Relaxed crystal structures

CrPt (P4/mmm), relaxed in r2SCAN:
{"group": "P4/mmm", "cell": {"a": 2.739, "c": 3.808}, "sites": [["Cr", "1a", 0, 0, 0], ["Pt", "1d", 0.5, 0.5, 0.5]]}
